Relaxed structures: Mn3Au on amorphous SiO2

The learned potential PET-MAD made the oxide and the electrode by melting and quenching. DFT then relaxed the atoms toward forces of 0.1 eV/Å.

A periodic stack of oxide and electrode (Au23Mn69O68Si34), relaxed in r2SCAN:
194
Lattice="10.5 0 0 0 10.5 0 0 0 26.7201" pbc="T T T"
Si 0.075 6.419 0.133
O 0.618 2.148 0.401
O 3.907 8.346 0.409
Si 10.177 3.491 0.543
O 6.539 10.254 0.64
O 0.262 4.962 0.828
O 0.286 10.032 0.779
O 10.149 7.504 1.26
Si 5.008 5.504 1.413
O 6.268 6.602 1.533
O 9.039 3.272 1.699
O 3.553 6.145 1.722
Si 3.364 7.766 1.787
Si 0.391 8.816 1.859
Si 7.054 0.037 2.136
O 1.902 8.322 2.106
O 8.628 0.371 2.233
O 6.364 1.441 2.643
O 5.598 4.69 2.736
O 4.308 8.327 2.938
Si 6.715 5.905 2.968
O 8.212 5.365 3.119
O 6.779 9.237 3.09
Si 8.931 3.913 3.198
O 10.304 9.31 3.298
Si 9.58 0.251 3.551
O 0.24 1.4 3.586
O 10.456 4.034 3.754
Si 5.598 8.404 3.87
Si 5.614 1.605 4.038
O 4.222 2.421 4.038
O 6.34 6.955 4.141
O 5.102 0.078 4.268
O 8.132 2.994 4.266
Si 0.41 2.703 4.573
O 8.642 0.459 4.88
O 1.909 2.921 5.078
Si 3.226 2.081 5.291
O 4.813 8.522 5.378
O 2.953 0.442 5.468
O 6.404 1.921 5.487
Si 8.389 1.96 5.608
Si 4.331 10.06 5.596
O 9.979 2.455 5.85
O 4.048 2.522 6.614
O 5.169 0.133 6.877
Au 6.266 6.918 6.98
Si 5.477 1.85 7.078
Au 1.853 8.057 7.123
O 8.155 1.87 7.262
Au 10.036 6.437 7.349
Au 3.694 5.811 7.513
Au 8.39 8.81 7.454
Au 0.294 10.418 7.741
Mn 5.702 9.376 8.393
Mn 6.983 2.338 8.629
Mn 7.949 6.105 8.694
Au 2.874 0.111 8.874
Au 0.904 2.514 8.874
Mn 5.944 4.957 8.944
Mn 9.003 1.387 9.073
Mn 1.349 6.106 9.094
Mn 3.309 7.693 9.238
Mn 5.383 7.083 9.419
Mn 0.956 8.603 9.471
Mn 7.255 10.397 9.487
Mn 7.425 8.072 9.709
Mn 5.398 1.105 9.781
Mn 9.491 9.438 9.798
Mn 7.962 3.945 9.89
Mn 3.274 2.64 9.959
Mn 3.558 5.356 10.048
Mn 9.661 7.131 9.974
Mn 5.411 3.391 10.219
Mn 10.019 4.837 10.15
Mn 4.781 9.392 10.309
Mn 1.78 4.217 10.585
Mn 0.769 0.51 10.794
Mn 7.484 1.925 10.973
Mn 9.912 2.521 11.022
Mn 7.506 5.889 10.952
Mn 2.4 9.181 11.044
Mn 1.448 6.792 11.134
Mn 3.449 0.874 11.282
Mn 3.806 7.439 11.41
Mn 8.974 0.264 11.458
Mn 5.238 5.559 11.517
Mn 6.052 7.812 11.636
Mn 8.367 8.336 11.726
Mn 6.634 10.187 11.707
Mn 9.6 6.316 12.036
Mn 1.67 2.327 12.118
Mn 3.82 3.434 12.086
Mn 0.17 8.688 12.099
Mn 5.438 1.476 12.247
Mn 6.43 3.777 12.181
Mn 8.701 4.067 12.268
Mn 0.607 4.558 12.484
Mn 2.968 5.561 12.564
Mn 4.462 9.634 12.766
Mn 1.922 10.487 12.912
Mn 10.4 0.908 13.005
Mn 7.225 6.043 13.163
Mn 2.551 8.116 13.211
Mn 7.741 1.712 13.251
Mn 8.521 9.975 13.505
Mn 3.474 1.575 13.627
Mn 0.87 6.594 13.612
Mn 4.88 7.074 13.573
Mn 6.792 8.55 13.621
Mn 10.183 2.959 13.77
Mn 2.293 3.632 13.831
Mn 5.134 4.84 13.907
Mn 9.003 7.637 13.926
Mn 5.919 0.125 14.136
Mn 5.472 2.622 14.207
Mn 0.399 9.163 14.24
Mn 7.557 3.722 14.308
Mn 9.315 5.341 14.28
Mn 3.007 5.929 14.675
Mn 2.767 9.903 14.893
Mn 4.584 8.646 14.95
Au 9.556 1.013 15.521
Mn 2.077 7.795 15.502
Au 1.676 1.778 15.646
Au 6.745 6.951 15.649
Mn 0.002 7.169 15.607
Mn 8.925 3.588 15.812
Au 0.851 4.549 15.779
Au 3.725 3.791 16.017
Au 4.357 1.043 16.154
Au 7.047 1.68 16.209
Au 8.726 8.952 16.25
Au 6.388 4.369 16.553
Au 6.192 9.552 16.807
Au 4.341 6.437 16.893
Au 0.829 9.758 16.855
Au 8.889 5.861 17.03
Au 3.472 9.062 17.375
Au 1.627 6.514 17.612
O 8.062 4.754 19.466
O 0.003 3.294 19.765
O 10.474 6.024 19.797
Si 9.621 4.63 20.053
O 1.208 0.861 20.716
O 1.215 8.502 20.79
Si 0.306 2.226 20.986
Si 7.506 5.033 21.031
Si 0.68 6.936 21.003
O 8.377 9.05 21.129
O 9.317 1.492 21.177
O 7.395 6.628 21.275
O 6.173 4.29 21.543
O 1.846 5.886 21.467
O 8.987 4.542 21.603
Si 1.106 9.959 21.594
Si 8.807 0.024 21.753
O 9.964 7.106 22.04
Si 8.437 7.651 21.995
O 1.103 3.26 22.065
O 3.615 4.036 22.358
Si 2.068 4.574 22.443
O 10.202 10.038 22.45
O 7.398 0.35 22.45
Si 5.176 3.764 22.739
O 2.175 10.115 22.79
O 5.53 2.184 22.991
Si 6.83 1.377 23.536
O 8.042 7.668 23.561
O 8.064 2.394 23.87
O 1.797 5.318 23.896
O 5.508 4.53 24.112
O 1.272 8.112 24.137
Si 1.758 9.685 24.306
Si 2.018 6.742 24.674
O 3.602 7.123 24.746
O 6.596 0.537 24.898
O 0.745 0.218 25.07
Si 8.14 7.246 25.125
O 3.14 9.716 25.129
O 5.594 8.752 25.25
Si 8.37 2.596 25.445
O 7.055 6.08 25.466
Si 6.205 4.705 25.556
O 9.536 6.585 25.621
Si 4.063 8.463 25.551
O 9.542 3.649 25.767
O 8.009 8.708 25.857
Si 6.736 9.724 25.852
O 7.023 3.353 25.99
O 8.973 1.179 26.082
O 1.544 6.652 26.218
Si 0.039 0.747 26.455
O 5.037 4.824 26.683

A periodic stack of oxide and electrode (Au23Mn69O68Si34), relaxed in r2SCAN:
194
Lattice="10.5 0 0 0 10.5 0 0 0 24.9912" pbc="T T T"
Si 6.054 4.905 0.107
Si 3.268 5.975 0.068
O 8.509 2.858 0.3
O 2.387 4.663 0.46
O 4.764 5.717 0.577
O 7.432 10.348 0.627
Si 10.242 7.164 0.693
O 10.489 5.565 0.815
O 2.734 7.286 0.806
O 8.632 7.399 0.76
O 4.911 9.872 0.775
Si 3.5 0.194 0.968
O 0.435 2.95 1.203
Si 1.043 4.461 1.336
O 7.168 5.184 1.258
Si 9.403 2.573 1.61
O 2.459 9.727 1.724
Si 7.768 6.566 1.848
O 3.618 1.496 1.945
O 0.516 7.965 1.877
Si 2.119 8.175 1.989
Si 7.722 0.349 2.139
O 9.219 1.022 2.12
O 6.753 1.605 2.439
O 6.525 7.444 2.406
O 8.888 3.607 2.744
O 1.299 4.666 2.921
O 8.867 6.415 3.033
O 5.049 3.423 3.206
O 7.406 9.73 3.284
Si 3.877 2.237 3.369
O 2.767 7.673 3.373
Si 6.593 8.373 3.731
Si 6.194 2.351 3.753
O 2.506 2.668 4.098
O 4.956 1.376 4.34
Si 1.359 3.825 4.308
O 5.104 8.567 4.326
Si 8.865 3.644 4.363
Si 8.849 6.625 4.642
O 7.467 2.779 4.688
O 10.401 3.164 4.717
Si 3.595 8.03 4.709
O 7.499 7.576 4.852
O 8.61 5.063 5.104
O 10.114 7.302 5.337
O 1.781 4.884 5.426
O 2.78 9.127 5.55
O 3.705 6.676 5.659
Si 2.553 5.729 6.593
Au 4.636 0.258 6.834
Au 8.908 10.295 6.8
Mn 0.103 7.823 7.034
Au 7.109 6.98 7.231
Mn 2.399 8.941 7.317
Au 7.003 1.778 7.362
Mn 4.377 7.076 7.634
Mn 3.529 2.663 7.864
Mn 10.194 6.026 8.256
Mn 2.576 0.47 8.428
Mn 3.61 4.811 8.395
Mn 0.522 9.834 8.396
Mn 7.563 4.196 8.486
Mn 1.845 6.895 8.526
Mn 8.989 8.387 8.458
Mn 0.938 2.088 8.554
Mn 1.292 4.311 8.59
Mn 9.434 1.401 8.712
Mn 5.743 5.719 8.923
Mn 4.214 9.111 8.933
Mn 5.436 3.226 9.073
Mn 5.09 0.898 9.226
Mn 9.429 3.657 9.333
Mn 7.521 10.351 9.259
Mn 5.967 8.006 9.36
Mn 8.362 6.3 9.462
Mn 2.066 8.912 9.845
Mn 7.263 1.99 9.932
Mn 3.108 2.535 9.933
Mn 3.905 6.804 9.897
Mn 10.289 7.836 10.18
Mn 9.704 10.073 10.322
Mn 1.08 0.81 10.369
Mn 2.418 4.99 10.375
Mn 0.125 5.5 10.459
Mn 7.752 8.497 10.537
Mn 3.415 0.15 10.627
Mn 7.173 4.561 10.639
Mn 4.665 4.459 10.677
Mn 0.951 3.196 10.807
Mn 9.393 1.982 11.036
Mn 5.786 10.154 10.965
Mn 6.123 6.503 11.288
Mn 1.973 7.131 11.284
Mn 4.937 2.052 11.434
Mn 4.365 8.365 11.528
Mn 8.577 6.554 11.653
Mn 7.875 0.257 11.78
Mn 9.373 4.206 11.851
Mn 7.219 2.71 12.015
Mn 1.363 9.326 11.98
Mn 2.245 1.433 12.236
Mn 3.041 3.547 12.306
Mn 3.709 6.016 12.304
Mn 9.333 8.842 12.289
Mn 10.356 0.495 12.627
Mn 1.397 5.023 12.582
Mn 0.172 7.002 12.624
Mn 6.749 8.54 12.563
Mn 5.514 4.316 12.78
Mn 3.96 10.412 12.792
Mn 0.287 2.689 12.899
Mn 7.589 5.003 13.034
Mn 6.153 0.685 13.188
Mn 2.902 8.255 13.398
Mn 8.593 2.065 13.452
Mn 5.263 6.78 13.478
Mn 4.307 2.155 13.694
Mn 1.843 0.03 13.956
Mn 0.307 8.902 14.05
Mn 5.117 8.969 13.998
Mn 6.325 2.812 14.209
Mn 3.821 4.633 14.192
Au 8.384 7.172 14.225
Au 9.888 4.68 14.346
Au 8.298 10.043 14.349
Au 1.679 6.433 14.683
Au 2.006 2.744 14.811
Au 10.375 1.061 15.44
Au 6.272 5.307 15.431
Au 3.853 0.202 15.561
Au 4.119 7.332 15.854
Au 6.495 0.805 15.975
Au 8.208 3.045 15.997
Au 6.649 8.387 16.11
Au 1.787 8.995 16.236
Au 4.686 2.905 16.275
Au 9.533 8.605 16.446
Au 2.869 4.848 16.691
Au 8.68 5.825 16.706
Au 0.285 3.739 16.825
Au 0.766 6.567 17.256
O 6.98 9.947 18.969
O 8.898 1.292 19.254
O 6.134 7.11 19.375
O 1.302 1.527 19.539
O 6.464 2.144 19.708
Si 7.422 0.833 19.809
O 3.903 2.254 19.768
O 0.836 5.5 19.941
Si 6.509 8.622 19.852
O 5.277 4.572 20.007
Si 10.25 1.648 20.084
Si 5.232 2.974 20.377
Si 2.547 1.892 20.565
Si 5.923 5.961 20.576
O 10.089 3.183 20.658
O 5.45 9.317 20.934
Si 0.789 4.221 21.024
O 7.644 8.425 21.05
O 2.539 7.164 21.127
O 10.248 0.522 21.22
O 7.338 5.484 21.242
Si 1.058 6.554 21.207
O 2.091 3.294 21.259
O 7.391 0.446 21.415
O 0.069 7.776 21.557
O 2.869 0.782 21.716
O 5.019 6.744 21.684
Si 6.78 9.518 21.941
O 5.117 2.864 22.013
O 0.808 5.301 22.269
Si 3.638 7.349 22.301
Si 10.208 0.272 22.786
Si 7.924 5.541 22.758
O 3.483 8.897 22.858
O 7.429 2.496 22.962
O 8.58 6.956 23.034
Si 9.77 8 22.959
Si 2.693 10.325 23.027
O 9.192 9.531 23.082
O 9.013 4.38 23.151
O 1.107 10.119 23.221
Si 5.886 2.48 23.384
O 9.901 1.716 23.461
O 3.272 6.316 23.49
O 6.459 9.189 23.487
Si 8.786 2.871 23.704
O 6.635 5.472 23.713
O 5.587 0.986 23.877
O 0.23 7.697 24.235
O 3.055 0.559 24.443
O 5.606 3.393 24.701
Si 6.102 10.205 24.712

A periodic stack of oxide and electrode (Au23Mn69O68Si34), relaxed in r2SCAN:
194
Lattice="10.5 0 0 0 10.5 0 0 0 26.968" pbc="T T T"
O 6.434 6.789 0.088
O 4.83 4.656 0.362
Si 3.085 7.796 0.488
Si 4.707 3.098 0.773
O 8.898 3.268 0.835
O 6.228 2.551 0.897
Si 10.288 4.125 0.953
Si 5.429 5.989 1.058
O 6.841 9.182 1.241
O 1.106 3.228 1.253
O 4.194 6.988 1.345
O 2.394 8.845 1.491
Si 7.678 2.529 1.633
O 8.091 0.982 1.807
O 1.968 0.896 1.969
O 3.717 2.966 2.063
Si 2.162 2.477 2.221
O 10.066 5.147 2.188
O 6.281 5.552 2.365
Si 7.627 10.04 2.362
Si 2.171 9.94 2.64
O 8.927 9.187 2.759
O 7.416 3.245 3.071
O 0.911 9.476 3.518
Si 6.937 4.707 3.584
O 6.678 10.278 3.646
Si 9.848 5.623 3.714
O 3.405 10.09 3.684
O 1.819 2.836 3.758
O 10.224 7.171 3.817
Si 10.024 8.75 3.85
O 8.287 5.419 4.146
O 4.419 6.863 4.271
O 5.751 4.565 4.705
O 0.409 4.87 4.683
O 10.135 1.197 4.883
Si 1.648 3.884 4.966
Si 4.465 5.453 5.139
O 3.069 4.643 5.209
Si 6.383 10.19 5.232
O 9.521 9.169 5.337
Si 3.503 10.285 5.293
O 4.977 0.455 5.566
Si 4.74 7.761 5.63
O 6.126 8.607 5.6
Si 9.278 0.173 5.89
O 2.232 0.596 5.86
O 7.665 0.34 6.024
Si 0.821 1.37 6.049
O 3.546 8.797 5.968
O 1.221 2.939 6.24
O 4.75 6.354 6.527
O 10.308 0.596 7.133
Au 0.529 6.803 8.213
Au 1.366 3.988 8.679
Au 3.578 6.46 8.692
Au 9.069 3.746 8.915
Au 8.171 6.499 8.913
Au 6.745 1.939 9.07
Au 4.239 3.539 9.092
Au 8.861 0.053 9.835
Mn 1.927 8.066 10.025
Mn 6.837 8.606 10.087
Mn 4.402 8.922 10.071
Mn 2.4 2.123 10.295
Mn 6.838 4.443 10.258
Mn 5.868 6.593 10.295
Mn 1.921 10.314 10.348
Mn 9.822 7.898 10.428
Mn 0.158 5.736 10.479
Mn 2.435 4.999 10.754
Mn 4.144 0.645 10.891
Mn 6.37 0.123 11.044
Mn 8.261 2.552 11.149
Mn 3.81 6.984 11.109
Mn 0.72 3.28 11.222
Mn 5.588 2.626 11.29
Mn 0.207 1.284 11.424
Mn 4.793 4.672 11.361
Mn 9.117 4.66 11.374
Mn 7.706 6.455 11.572
Mn 8.147 8.818 11.728
Mn 0.328 9.361 11.695
Mn 3.09 9.142 11.926
Mn 1.538 7.112 11.963
Mn 3.134 2.943 12.134
Mn 5.532 8.477 12.124
Mn 8.61 0.502 12.34
Mn 6.971 4.27 12.549
Mn 2.306 0.602 12.647
Mn 9.944 7.13 12.689
Mn 0.661 4.89 12.81
Mn 5.445 6.21 12.776
Mn 4.837 1.127 12.915
Mn 3.054 5.353 12.905
Mn 7.026 1.931 13.011
Mn 9.475 2.884 13.126
Mn 0.011 0.51 13.521
Mn 3.442 7.548 13.505
Mn 1.207 2.521 13.563
Mn 8.811 5.305 13.597
Mn 7.568 7.463 13.619
Mn 6.67 9.995 13.596
Mn 5 3.726 13.718
Mn 1.203 8.786 13.785
Mn 9.095 9.193 13.89
Mn 4.163 9.85 13.987
Mn 3.447 1.864 14.549
Mn 1.449 6.471 14.487
Mn 5.54 7.921 14.534
Mn 2.378 4.114 14.567
Mn 8.484 1.048 14.733
Mn 7.649 3.399 14.73
Mn 6.512 5.525 14.688
Mn 10.442 4.231 14.948
Mn 4.261 5.653 14.911
Mn 1.874 0.163 14.966
Mn 9.864 7.259 15.028
Au 5.918 1.455 15.415
Mn 10.431 1.848 15.418
Mn 3.153 8.303 15.519
Mn 10.245 9.786 15.64
Mn 7.455 9.495 15.664
Mn 8.503 5.631 15.794
Mn 4.038 3.434 16.069
Mn 7.204 7.412 16.126
Mn 5.234 9.347 16.214
Mn 3.613 0.374 16.287
Mn 6.099 4.057 16.262
Mn 1.125 8.266 16.296
Mn 5.076 6.989 16.638
Au 2.675 5.991 16.884
Au 1.494 3.314 17.034
Au 8.988 3.425 17.091
Au 0.054 5.827 17.257
Au 8.874 0.685 17.45
Au 1.298 0.415 17.513
Au 9.185 8.327 17.565
Au 6.143 0.537 18.066
Au 7.079 5.747 18.133
Au 3.413 8.762 18.055
Au 3.661 1.954 18.276
Au 4.483 4.659 18.4
Au 6.45 8.406 18.474
Au 6.757 3.061 18.647
O 10.153 7.079 19.875
O 0.476 1.636 20.456
O 10.49 4.42 20.628
O 1.248 9.412 20.815
Si 0.204 8.148 21.03
Si 10.001 5.899 21.063
Si 10.371 2.927 21.28
Si 1.133 0.462 21.413
O 8.823 2.614 21.541
O 9.338 8.806 21.602
O 8.516 5.786 21.723
O 2.473 1.214 21.99
O 0.504 6.836 22.027
O 6.275 2.468 22.19
O 3.344 6.545 22.338
O 7.934 0.253 22.44
O 6.149 6.926 22.425
Si 7.767 1.841 22.468
O 0.109 0.29 22.677
O 0.7 3.003 22.687
O 3.111 3.913 22.711
Si 9.256 9.9 22.777
Si 2.238 2.549 22.943
Si 7.457 6.082 22.921
Si 4.7 7.035 23.15
O 6.828 4.744 23.549
Si 3.075 5.353 23.477
Si 6.404 3.215 23.671
O 4.532 8.525 23.73
O 7.776 2.373 24.036
O 8.202 6.849 24.126
O 9.229 9.254 24.235
O 4.438 5.848 24.29
O 2.598 2.08 24.444
O 1.844 5.366 24.533
O 5.131 2.916 24.582
O 4.509 0.331 24.91
Si 9.157 7.827 24.979
Si 4.042 1.845 25.129
O 0.116 7.194 25.154
Si 4.738 9.262 25.151
O 6.251 9.027 25.66
Si 1.039 6.036 25.784
O 3.723 8.655 26.245
O 8.561 8.113 26.456
O 0.111 4.941 26.554
O 3.905 2.185 26.686
O 2.038 6.721 26.857
Si 7.015 8.286 26.874

A periodic stack of oxide and electrode (Au23Mn69O68Si34), relaxed in r2SCAN:
194
Lattice="10.5 0 0 0 10.5 0 0 0 27.7024" pbc="T T T"
Si 9.521 7.091 0.74
O 8.129 7.921 0.655
Si 6.637 8.438 0.928
O 3.084 10.314 0.968
O 10.497 8.177 1.391
Si 5.725 0.87 1.494
O 9.749 5.737 1.636
O 6.491 9.949 1.593
O 6.105 7.285 1.907
O 6.352 2.297 2.058
O 1.884 5.559 2.244
O 0.918 10.379 2.159
O 4.069 3.921 2.326
Si 2.503 0.223 2.466
O 4.41 1.15 2.546
Si 10.454 9.208 2.614
Si 0.345 5.18 2.716
Si 4.968 2.701 2.9
O 0.296 3.571 2.911
Si 3.244 5.156 3.043
O 8.99 9.8 3.092
O 2.082 1.664 3.187
O 4.278 6.356 3.336
Si 5.8 6.894 3.417
O 3.056 9.605 3.54
Si 0.738 2.318 3.856
O 0.536 8.462 3.923
O 9.861 1.501 4.138
O 6.785 5.803 4.158
O 10.476 5.806 4.16
O 6.017 8.244 4.298
Si 8.9 0.226 4.452
O 5.174 2.973 4.455
O 2.728 4.736 4.496
O 7.349 0.633 4.845
Si 3.334 9.583 5.141
O 4.47 0.274 5.29
O 1.298 2.725 5.341
Si 0.432 8.871 5.484
O 9.644 9.874 5.647
Si 6.012 0.5 5.833
Si 2.169 4.003 5.801
Si 7.128 5.656 5.768
Si 10.328 5.941 5.76
Si 5.702 8.244 5.904
O 4.067 8.301 5.877
O 1.849 9.618 5.855
Si 5.168 3.24 6.06
O 8.738 5.56 6.065
O 6.27 4.396 6.339
O 0.134 7.466 6.251
O 3.612 3.584 6.546
O 1.015 5.003 6.455
O 6.447 6.95 6.513
O 6.304 9.587 6.608
O 5.816 1.873 6.69
Au 0.044 3.614 8.862
Au 0.106 10.198 9.175
Au 8.494 1.585 9.293
Au 3.046 3.668 9.327
Au 5.396 8.958 9.323
Au 7.511 4.38 9.502
Au 8.09 9.114 9.462
Au 5.062 5.899 9.569
Au 2.695 9.529 9.808
Au 4.724 1.389 9.852
Au 2.186 6.367 9.925
Au 9.81 6.088 10.098
Mn 1.066 1.825 10.511
Mn 7.297 6.715 10.873
Mn 0.749 8.295 11.035
Mn 6.854 0.238 11.175
Mn 9.391 3.428 11.242
Mn 5.123 3.828 11.244
Mn 1.173 4.21 11.173
Mn 6.94 2.521 11.251
Mn 4.184 7.651 11.27
Mn 9.147 8.223 11.537
Mn 4.651 9.885 11.615
Mn 2.602 0.924 11.708
Mn 9.097 1.293 11.766
Mn 3.028 3.229 11.846
Mn 0.288 10.371 11.8
Mn 7.814 4.894 12.097
Mn 6.317 7.991 12.086
Mn 5.334 5.727 12.279
Mn 5.025 1.686 12.404
Mn 3.051 6.033 12.383
Mn 0.656 6.558 12.404
Mn 2.498 8.733 12.515
Mn 0.669 2.388 12.681
Mn 8.348 9.551 12.992
Mn 10.102 4.651 13.061
Mn 8.585 6.977 13.243
Mn 7.342 1.36 13.291
Mn 6.517 3.598 13.415
Mn 6.035 9.993 13.389
Mn 0.272 8.619 13.584
Mn 1.443 0.226 13.652
Mn 1.775 4.428 13.686
Mn 4.417 7.848 13.736
Mn 3.791 10.384 13.654
Mn 2.926 2.137 13.829
Mn 8.992 2.741 13.764
Mn 4.359 3.882 13.766
Mn 9.655 0.512 14.01
Mn 6.424 6.144 14.013
Mn 2.037 6.947 14.197
Mn 6.92 8.316 14.489
Mn 5.262 1.535 14.614
Mn 8.265 4.8 14.558
Mn 3.994 5.766 14.732
Mn 10.218 6.453 14.653
Mn 0.802 2.295 14.962
Mn 2.519 9.125 14.985
Mn 9.166 8.739 15.305
Mn 7.448 0.112 15.396
Mn 7.209 2.634 15.512
Mn 10.397 4.226 15.579
Mn 4.992 9.662 15.566
Mn 2.627 3.629 15.696
Mn 2.997 0.929 15.771
Mn 6.056 4.7 15.778
Mn 0.64 10.409 15.777
Mn 8.135 6.707 15.93
Mn 9.221 1.849 16.008
Mn 1.726 5.667 16.006
Mn 5.486 7.189 15.999
Mn 4.655 2.935 16.22
Mn 0.756 8.037 16.169
Mn 3.343 7.594 16.36
Mn 8.372 4.349 16.718
Mn 7.145 8.648 16.731
Mn 5.73 0.806 16.794
Mn 4.152 5.373 16.917
Mn 9.132 10.298 16.871
Mn 9.973 6.458 16.955
Au 0.907 1.669 17.642
Au 2.297 9.599 17.687
Au 6.7 6.141 18.024
Au 6.241 3.322 18.15
Au 4.948 8.835 18.124
Au 0.015 4.345 18.316
Au 1.91 6.6 18.314
Au 3.832 1.299 18.42
Au 2.717 3.772 18.354
Au 8.779 2.222 18.531
Au 7.207 10.475 18.674
O 9.423 8.32 20.089
O 1.832 7.567 20.746
O 7.38 6.787 20.924
Si 0.356 8.249 20.964
O 0.716 9.816 21.13
O 4.637 7.34 21.227
O 3.037 5.339 21.393
Si 8.558 7.812 21.415
O 5.603 4.888 21.606
Si 3.074 6.944 21.608
Si 5.973 6.479 21.703
O 1.343 1.666 22.061
O 10.022 7.438 22.157
O 3.629 2.996 22.262
Si 4.155 4.514 22.252
Si 0.855 0.183 22.459
O 7.809 8.746 22.547
Si 2.202 2.68 22.982
O 2.836 7.235 23.193
O 1.354 4.029 23.343
O 6.26 6.839 23.262
O 10.036 0.101 23.462
O 1.79 9.915 23.591
O 4.197 5.098 23.779
Si 7.132 8.062 23.88
O 2.518 1.964 24.39
Si 3.396 6.35 24.454
Si 0.51 9.939 24.641
O 10.25 5.694 24.663
O 6.118 9.004 24.732
Si 1.008 4.676 24.809
O 8.269 7.456 24.861
O 0.143 8.468 25.173
O 2.214 5.649 25.311
Si 9.767 7.094 25.358
O 4.232 7.301 25.45
O 0.706 0.586 25.785
Si 1.652 1.93 25.757
O 0.865 3.372 25.819
Si 5.001 8.659 25.881
O 3.922 9.858 26.142
O 2.742 1.709 26.923
O 9.856 6.72 26.923
Si 3.691 0.46 27.322
O 5.784 8.415 27.271
O 5.173 1.042 27.692
